Relaxed structures: amorphous Sn61Ga32Ge7 oxide

A learned potential made each cell by melting and quenching, and DFT then relaxed it at 0 K.

A cell of the glass, with its volume free (Ga12Ge2O66Sn22), relaxed in r2SCAN+rVV10:
102
Lattice="10.8085 0 0 0 10.8085 0 0 0 10.8085" pbc="T T T"
O 6.294 5.789 0.012
O 5.829 10.633 0.022
O 0.183 0.311 0.2
O 8.433 0.677 0.557
Ge 3.622 0.724 0.796
Sn 6.637 1.471 0.793
O 2.223 1.805 1.026
O 10.193 2.734 1.012
O 0.293 6.391 0.989
Ga 10.587 4.597 1.149
O 4.767 2.031 1.18
O 7.228 3.412 1.178
O 7.196 8.327 1.207
O 1.357 8.561 1.327
Ga 5.175 5.732 1.418
O 3.516 4.915 1.515
Sn 2.274 6.59 1.544
Sn 5.257 9.038 1.552
O 4.244 7.295 1.856
O 3.727 10.229 1.934
Sn 9.817 1.083 2.048
Ga 2.779 3.293 2.018
O 1.241 4.223 2.524
O 9.741 9.914 2.508
O 6.578 10.709 2.464
O 9.598 4.597 2.869
Sn 7.686 4.025 3.038
O 5.901 5.118 3.005
O 8.177 1.955 3.138
Sn 8.008 9.024 3.066
Sn 0.559 8.731 3.197
O 1.839 7.134 3.471
O 6.245 8.174 3.511
O 0.176 1.672 3.564
O 3.522 2.84 3.599
O 9.55 7.713 3.78
O 1.559 10.188 3.937
Ga 4.693 4.073 4.088
Sn 6.643 1.024 4.237
Sn 0.308 3.587 4.208
O 6.344 3.124 4.453
O 7.989 10.349 4.66
O 8.062 5.167 4.752
O 4.895 0.468 4.877
Ga 9.662 6.179 4.891
O 0.588 5.415 5.038
Ga 1.185 0.707 5.088
Ga 5.598 7.498 5.083
O 3.826 5.223 5.316
O 3.811 8.072 5.298
Sn 2.24 6.703 5.442
O 1.4 2.558 5.664
O 0.882 8.157 5.838
O 9.63 3.379 5.875
O 10.401 0.74 6.212
O 7.42 1.617 6.241
Sn 7.632 3.815 6.19
Sn 4.317 9.958 6.18
O 6.214 6.17 6.268
O 6.069 8.846 6.336
Sn 8.613 10.728 6.535
O 2.438 10.763 6.498
O 9.572 6.42 6.733
O 8.686 8.809 6.915
O 5.854 3.479 7.124
Sn 0.113 2.493 7.272
Sn 4.56 5.1 7.265
Sn 10.49 8.186 7.385
O 2.628 6.373 7.462
Ga 6.67 7.568 7.677
O 5.254 0.362 7.899
Ga 6.434 1.748 7.986
O 3.839 9.243 8.045
O 8.148 4.17 8.14
O 0.466 4.361 8.06
O 10.769 10.051 8.258
O 7.972 0.389 8.385
O 3.536 4.011 8.529
Sn 9.634 5.484 8.54
O 5.098 6.645 8.461
Sn 2.021 10.524 8.484
O 1.613 1.692 8.577
O 7.95 6.746 8.901
O 9.943 2.013 9.035
O 0.041 7.011 8.988
O 6.641 8.941 9.015
Ga 2.027 4.83 9.102
Sn 3.401 7.554 9.077
Ge 5.132 9.982 9.312
O 1.766 8.761 9.451
Sn 9.44 0.032 9.705
O 6.594 2.461 9.711
O 3.485 0.234 9.891
Sn 7.354 4.288 10.125
O 2.546 6.279 10.279
Ga 7.72 8.023 10.257
Sn 0.731 2.169 10.393
O 4.521 8.607 10.424
O 9.415 8.866 10.37
O 9.233 4.906 10.477
O 1.248 4.053 10.611
Ga 0.328 8.024 10.618

A cell of the glass, with its volume free (Ga12Ge2O66Sn22), relaxed in r2SCAN+rVV10:
102
Lattice="10.7223 0 0 0 10.7223 0 0 0 10.7223" pbc="T T T"
O 1.807 5.202 0.058
O 6.576 3.246 0.248
O 9.866 5.21 0.254
O 3.641 2.549 0.431
O 1.12 8.289 0.449
O 5.48 7.87 0.698
O 0.992 0.309 0.799
O 0.868 2.737 0.935
O 8.54 7.858 0.936
Sn 5.246 9.961 0.993
O 8.64 0.82 1.108
O 6.103 1.06 1.247
Ga 2.4 1.46 1.306
O 6.787 5.554 1.329
Ga 10.339 1.44 1.358
Ga 5.247 2.741 1.481
Sn 0.553 4.595 1.584
O 3.157 7.184 1.746
Sn 8.729 6.08 1.852
O 3.524 10.589 1.878
Sn 4.924 6.284 1.953
O 4.314 4.375 2.148
O 0.07 6.514 2.212
O 9.467 4.12 2.465
Sn 1.491 7.941 2.526
Ga 7.807 10.676 2.638
O 6.348 9.469 2.663
O 10.221 1.559 3.231
O 2.464 1.84 3.183
O 1.619 4.405 3.241
O 1.132 9.83 3.294
O 5.035 2.397 3.364
O 9.185 9.6 3.477
O 5.596 6.892 3.745
O 8.349 6.564 3.797
Sn 3.377 3.557 3.854
Sn 2.931 0.01 3.952
Ga 9.548 3.108 4.087
O 3.32 8.705 4.196
O 7.505 0.794 4.306
O 1.3 7.221 4.421
Sn 5.345 8.853 4.369
O 7.768 3.772 4.503
Sn 10.47 0.11 4.631
O 3.505 5.449 4.576
Ga 8.688 8.21 4.604
O 4.788 0.053 4.76
Sn 6.378 2.378 4.768
O 10.233 4.561 5.106
Sn 1.349 5.32 5.074
Ga 5.134 5.818 5.361
O 1.58 0.419 5.515
O 7.071 8.811 5.453
O 2.111 3.43 5.607
Sn 8.452 5.386 5.609
O 9.582 1.86 5.656
O 5.15 3.801 5.749
O 9.426 7.146 6.009
Sn 2.596 7.872 6.027
O 4.66 7.55 6.146
O 9.33 9.88 6.13
O 6.741 6.16 6.286
O 0.84 8.889 6.437
O 6.611 1.796 6.633
Sn 7.498 10.674 6.558
O 1.894 6.174 6.779
O 3.094 9.582 7.095
O 3.704 1.606 7.155
Ga 6.347 7.851 7.181
O 8.672 4.255 7.317
O 5.9 9.801 7.415
Ge 1.448 10.385 7.399
Sn 1.975 2.791 7.472
O 0.61 1.289 7.621
Sn 9.513 2.298 7.649
Sn 10.008 8.239 7.586
Sn 5.159 2.94 7.7
O 0.311 3.709 8.218
O 8.099 8.356 8.181
O 8.366 0.693 8.267
Sn 4.32 10.672 8.345
O 3.348 3.78 8.543
O 6.138 4.349 8.546
O 0.274 9.6 8.733
O 10.502 6.671 8.81
O 5.794 7.462 8.897
O 2.359 0.271 9.02
O 2.711 7.406 9.041
O 5.56 1.429 9.107
Sn 9.471 4.863 9.092
O 8.864 2.8 9.572
O 7.771 5.912 9.659
Ga 4.259 7.608 9.909
Ga 1.277 6.822 9.974
O 4.16 9.569 10.045
Sn 7.384 8.016 10.094
Sn 7.38 1.333 10.17
Ge 6.416 4.873 10.225
Ga 1.422 9.835 10.213
Ga 3.296 4.227 10.341
O 6.904 9.976 10.394
O 4.685 5.507 10.531

A cell of the glass, with its volume free (Ga10Ge3O63Sn21), relaxed in r2SCAN+rVV10:
97
Lattice="10.5511 0 0 0 10.5511 0 0 0 10.5511" pbc="T T T"
O 4.499 9.729 0.124
O 1.385 0.285 0.303
O 10.138 5.405 0.306
O 9.166 0.356 0.416
Ga 0.611 6.993 0.38
O 4.864 3.699 0.465
Ge 5.347 0.556 0.719
Sn 6.414 4.962 0.846
O 7.114 8.81 0.837
Ga 3.324 8.643 0.947
O 10.175 2.75 0.967
O 2.172 3.427 1.112
O 4.013 1.38 1.521
O 4.167 7.242 1.741
Sn 0.078 9.948 1.708
Sn 8.416 1.646 1.792
O 7.583 3.44 1.751
O 1.415 6.191 1.854
O 7.459 6.234 1.851
Sn 0.538 4.324 2
O 6.593 0.599 2.056
Ge 7.689 7.9 2.178
O 1.939 9.197 2.239
Sn 4.065 3.208 2.335
O 9.492 7.88 2.395
O 5.637 4.513 2.791
O 9.002 10.407 2.848
O 9.541 5.008 3.153
Sn 3.091 6.61 3.198
O 0.753 0.806 3.26
O 4.306 9.741 3.34
O 3.104 4.662 3.358
Sn 2.656 0.221 3.509
O 6.802 8.523 3.603
O 8.795 2.387 3.7
Sn 7.562 4.204 3.716
O 3.189 2.129 3.867
O 0.946 3.627 3.901
Sn 6.016 10.508 3.903
Sn 9.863 6.731 4.091
O 1.474 7.143 4.228
O 5.771 1.885 4.268
O 7.84 6.235 4.48
Ga 9.207 10.137 4.655
Sn 10.51 2.196 4.764
O 4.492 6.704 4.764
Ga 2.624 3.624 4.942
O 10.113 8.621 4.876
O 7.549 0.007 5.201
Sn 6.383 7.338 5.313
O 2.282 9.898 5.345
O 7.004 3.99 5.577
O 10.094 0.617 5.918
Sn 1.239 8.196 5.94
O 5.469 9.261 5.914
O 4.176 4.001 5.977
O 1.969 5.203 5.951
Sn 5.657 2.623 6.138
O 10.299 6.426 6.092
O 1.682 2.535 6.253
O 9.746 3.153 6.417
O 7.876 8.142 6.508
O 4.226 1.091 6.591
Sn 3.798 5.949 6.601
Ga 3.761 9.683 6.561
O 3.018 7.841 6.808
Sn 0.498 4.521 7.085
O 5.691 6.596 7.136
Sn 7.048 10.016 7.09
O 6.976 1.488 7.297
Ga 2.623 1.494 7.516
Ga 9.222 7.225 7.524
Ga 9.616 1.473 7.607
O 0.28 8.404 7.75
O 2.789 10.2 8.097
O 5.586 3.434 8.155
O 9.561 5.43 8.161
O 8.776 10.33 8.183
O 2.989 5.447 8.386
O 0.702 1.048 8.5
Ga 6.327 7.223 8.812
O 6.338 9.153 8.766
O 8.887 2.584 8.941
Ga 7.016 2.558 8.956
O 0.592 3.773 9.047
O 2.99 2.462 9.101
O 8.214 7.447 9.127
Sn 1.209 9.587 9.158
Sn 4.134 4.183 9.265
Ge 9.391 4.312 9.577
O 7.606 4.372 9.856
O 5.449 6.014 9.897
Sn 8.224 9.401 9.889
O 6.53 1.234 10.162
Sn 1.274 2.229 10.246
O 2.086 8 10.183
O 10.244 8.675 10.534

A cell of the glass, with its volume free (Ga12Ge2O66Sn22), relaxed in r2SCAN+rVV10:
102
Lattice="10.7823 0 0 0 10.7823 0 0 0 10.7823" pbc="T T T"
Sn 1.067 3.052 0.114
Ga 8.035 10.527 0.088
O 4.529 0.951 0.171
Sn 5.846 2.515 0.37
Ga 10.177 5.926 0.49
O 7.506 3.717 0.605
Sn 4.518 5.874 0.585
O 8.548 8.857 0.806
O 7.144 1.048 1.05
Sn 2.764 0.375 1.11
O 0.015 4.33 1.176
O 3.299 7.465 1.294
Sn 7.052 7.64 1.332
O 5.633 9.084 1.345
O 9.546 0.285 1.513
O 2.303 2.329 1.56
O 8.637 6.321 1.555
O 0.568 7.266 1.567
O 2.957 5.005 1.71
Sn 10.407 9.171 1.765
O 5.975 5.889 2.096
O 1.344 10.196 2.166
O 5.05 2.857 2.296
Sn 7.658 4.737 2.322
Ga 3.277 3.465 2.661
Sn 8.274 1.163 2.761
Sn 2.165 6.667 2.812
O 3.731 10.649 2.952
Sn 5.47 9.634 3.233
O 7.587 2.994 3.337
O 7.011 8.234 3.332
O 6.506 0.526 3.598
O 9.671 8.788 3.663
Ga 2.186 10.023 3.906
Ga 5.828 2.315 3.971
O 8.559 5.579 4.011
O 2.11 8.236 3.979
O 2.594 2.911 4.207
O 3.239 5.755 4.275
O 0.725 5.918 4.437
O 8.987 0.966 4.575
O 0.79 0.223 4.679
O 5.311 3.91 4.889
Sn 8.002 7.428 4.853
O 10.123 3.544 5.135
Ge 10.004 5.254 5.145
O 5.2 9.04 5.203
Sn 9.912 10.029 5.26
O 4.774 1.46 5.362
O 6.35 6.428 5.522
Ge 2.158 5.987 5.666
Sn 3.588 3.071 5.856
O 2.813 10.341 5.859
O 8.281 9.091 5.995
Ga 9.161 2.297 6.125
O 9.219 6.469 6.219
Ga 1.193 0.829 6.411
O 2.945 7.422 6.372
Sn 4.743 10.579 6.443
O 7.35 2.744 6.453
Sn 6.286 4.589 6.531
O 0.228 8.668 6.459
Sn 4.969 7.468 6.699
O 10.046 0.75 6.812
O 1.861 2.437 6.813
O 2.821 4.708 6.773
O 0.637 5.618 6.941
Ga 2.065 9.028 7.043
O 6.718 0.132 7.058
O 4.874 3.277 7.518
O 9.87 3.37 7.742
Ga 0.917 3.838 7.658
O 4.975 5.744 7.664
Ga 6.192 1.855 7.756
O 6.631 7.801 7.802
O 4.256 9.08 7.839
Sn 10.626 7.202 7.964
Sn 7.777 9.444 7.976
O 1.44 10.649 7.991
O 7.423 4.838 8.134
O 4.552 0.851 8.204
O 1.61 8.058 8.503
Ga 3.742 4.692 8.709
O 8.919 7.876 8.734
Ga 7.503 6.493 9.005
O 1.948 3.874 9.234
O 8.96 10.656 9.211
Sn 0.133 0.202 9.443
O 7.004 2.234 9.367
Sn 8.621 3.533 9.387
Sn 4.713 10.181 9.602
O 6.652 9.826 9.706
O 3.379 6.294 9.758
O 8.982 5.435 9.851
O 0.468 6.472 9.864
O 10.107 2.229 10.102
O 1.613 1.135 10.364
O 4.737 4.07 10.358
O 6.282 6.794 10.434
Sn 1.971 7.764 10.442
O 3.093 9.57 10.532
O 0.365 9.303 10.604
